Relaxed structures from a DFT study of S on O's site next to interstitial H in Ga2O3 (C2/m); on the O site with 3 Ga at 1.84 to 1.94 Å

They can include metastable forms, forms that only their symmetry keeps from distorting, and reference structures, such as a clean host or a free molecule. Many lattices were held, and may come from another functional. Learned potentials proposed many of the starting structures, and made any amorphous part.

A supercell with the defect (68 Ga, 1 H, 101 O and 1 S atoms, charge +1), relaxed in r2SCAN:
171
Lattice="-3.3507 -4.5598 -11.2842 -1.3888 -12.1593 5.641 -10.8679 6.0797 -5.6454" pbc="T T T"
Ga -13.524 -1.516 -15.261
Ga -13.525 1.536 -15.267
O -13.03 -4.569 -13.488
O -13.064 -1.518 -13.484
O -13.03 1.533 -13.503
Ga -10.18 -3.035 -12.962
Ga -10.173 -0.006 -12.957
O -9.196 -4.556 -12.684
O -9.179 -1.521 -12.659
Ga -13.385 -6.085 -12.328
Ga -13.353 -3.055 -12.321
Ga -13.358 0.021 -12.333
O -5.379 -4.524 -11.686
O -11.503 -6.085 -11.641
O -11.498 -3.036 -11.638
O -11.5 0 -11.647
O -7.462 -6.028 -11.001
O -13.566 -7.6 -10.931
O -13.544 -4.57 -10.919
O -7.439 -3.026 -10.942
O -13.563 -1.517 -10.923
Ga -5.521 -5.964 -10.37
Ga -11.712 -10.65 -10.239
Ga -11.689 -7.591 -10.244
Ga -11.661 -4.566 -10.229
Ga -5.556 -2.992 -10.243
Ga -11.674 -1.522 -10.238
Ga -11.68 1.523 -10.247
O -9.772 -7.58 -9.918
O -3.655 -6.072 -9.91
O -9.755 -4.566 -9.912
O -9.771 -1.521 -9.915
O -9.77 1.518 -9.927
Ga -8.856 -9.135 -9.808
Ga -8.735 -6.077 -9.616
Ga -8.771 -3.038 -9.629
Ga -8.788 -0.003 -9.603
O -12.056 -12.166 -9.078
O -12.024 -9.118 -9.09
O -12.028 -6.083 -9.078
O -5.905 -4.516 -9.11
O -12.031 -3.041 -9.081
O -5.913 -1.493 -9.078
O -12.03 0 -9.091
O -12.027 3.044 -9.103
S -6.281 -7.608 -8.947
H -7.416 -9.068 -8.011
O -8.383 -9.188 -7.909
O -8.3 -3.029 -7.853
O -8.322 -12.167 -7.833
O -8.406 -6.065 -7.797
O -8.307 0.008 -7.84
Ga -5.4 -10.662 -7.304
Ga -11.587 -9.126 -7.315
Ga -11.561 -6.075 -7.308
Ga -5.456 -4.552 -7.328
Ga -11.576 -3.037 -7.304
Ga -5.439 -1.515 -7.305
Ga -11.546 -0.008 -7.327
Ga -11.558 3.04 -7.337
O -4.425 -12.179 -7.009
O -10.57 -10.636 -7.032
O -10.579 -7.615 -7.021
Ga -5.3 -7.588 -6.993
O -10.585 -4.55 -6.991
O -4.448 -3.039 -7.029
O -10.566 -1.526 -7.016
O -10.574 1.52 -7.016
O -10.576 4.562 -7.016
O -4.389 -9.164 -6.931
O -4.395 -6.018 -6.943
Ga -8.664 -13.704 -6.697
Ga -8.677 -4.523 -6.678
Ga -2.542 -3.034 -6.699
Ga -8.659 -1.514 -6.69
Ga -8.666 1.524 -6.68
Ga -8.708 -10.72 -6.603
Ga -8.737 -7.518 -6.562
O -6.775 -13.66 -6.003
O -6.79 -10.603 -6.035
O -12.906 -9.118 -6.011
O -12.902 -6.083 -6.012
O -6.782 -4.577 -6.008
O -6.775 -1.521 -6.003
O -6.781 1.524 -6.001
O -6.814 -7.612 -5.912
O -8.832 -12.165 -5.263
O -8.855 -9.118 -5.309
O -2.684 -4.55 -5.292
O -8.83 -3.037 -5.288
O -2.705 -1.52 -5.307
O -8.828 -0.004 -5.289
O -8.844 3.04 -5.286
O -8.849 -6.062 -5.235
Ga -6.931 -12.15 -4.593
Ga -6.952 -9.112 -4.554
Ga -13.074 -7.601 -4.624
Ga -6.939 -3.035 -4.611
Ga -6.945 -0.001 -4.598
Ga -6.95 3.038 -4.598
Ga -6.958 -6.074 -4.543
O -5.037 -15.182 -4.284
O -5.031 -12.139 -4.286
O -5.035 -9.108 -4.259
O -11.164 -7.595 -4.28
O -5.04 -6.104 -4.265
O -11.173 -4.551 -4.259
O -5.037 -3.049 -4.292
O -11.164 -1.524 -4.267
O -5.041 -0.004 -4.288
O -11.149 1.507 -4.269
Ga -4.04 -13.664 -3.987
Ga -4.022 -10.627 -3.983
Ga -10.182 -9.117 -3.973
Ga -4.01 -7.605 -3.954
Ga -4.041 -4.57 -4.017
Ga -10.161 -3.04 -3.976
Ga -4.044 -1.525 -4.012
Ga -10.149 -0.015 -3.976
Ga -10.196 -6.07 -3.944
O -7.309 -10.635 -3.442
O -7.338 -7.603 -3.401
O -7.307 -4.545 -3.44
O -7.3 -1.525 -3.446
O -7.314 1.522 -3.445
O -3.565 -13.676 -2.218
O -3.562 -10.635 -2.208
O -9.705 -9.119 -2.205
O -3.55 -7.615 -2.19
O -9.696 -6.08 -2.187
O -3.557 -4.574 -2.247
O -9.679 -3.044 -2.205
O -3.562 -1.516 -2.244
O -3.568 1.516 -2.224
Ga -6.834 -10.641 -1.661
Ga -6.838 -4.557 -1.672
Ga -6.828 -1.526 -1.672
Ga -6.846 -7.608 -1.637
O -5.83 -12.155 -1.385
O -5.837 -9.122 -1.372
O -5.848 -6.085 -1.387
O -11.951 -4.56 -1.378
O -5.827 -3.047 -1.381
Ga -3.922 -12.16 -1.06
Ga -3.939 -6.093 -1.084
Ga -3.913 -3.041 -1.11
Ga -3.949 0.004 -1.083
Ga -3.932 -9.132 -1.035
Ga -10.062 -7.603 -1.039
Ga -10.049 -4.556 -1.04
O -2.025 -6.106 -0.381
O -8.156 -4.561 -0.351
O -2.036 -3.04 -0.397
O -2.039 -9.124 -0.348
O -8.182 -7.606 -0.343
O -4.093 -10.645 0.347
O -4.114 -4.617 0.264
O -4.095 -7.606 0.36
O -10.229 -6.076 0.358
Ga -2.145 -4.666 0.934
Ga -2.206 -10.648 1.034
Ga -2.209 -7.642 1.053
O -6.43 -9.124 1.372
O -6.45 -6.116 1.364
Ga -5.434 -10.647 1.645
Ga -5.421 -7.618 1.672
O -2.558 -12.167 2.184
O -2.576 -9.142 2.212
O -2.558 -6.117 2.208
Ga -2.071 -12.153 3.945
Ga -2.084 -9.128 3.978
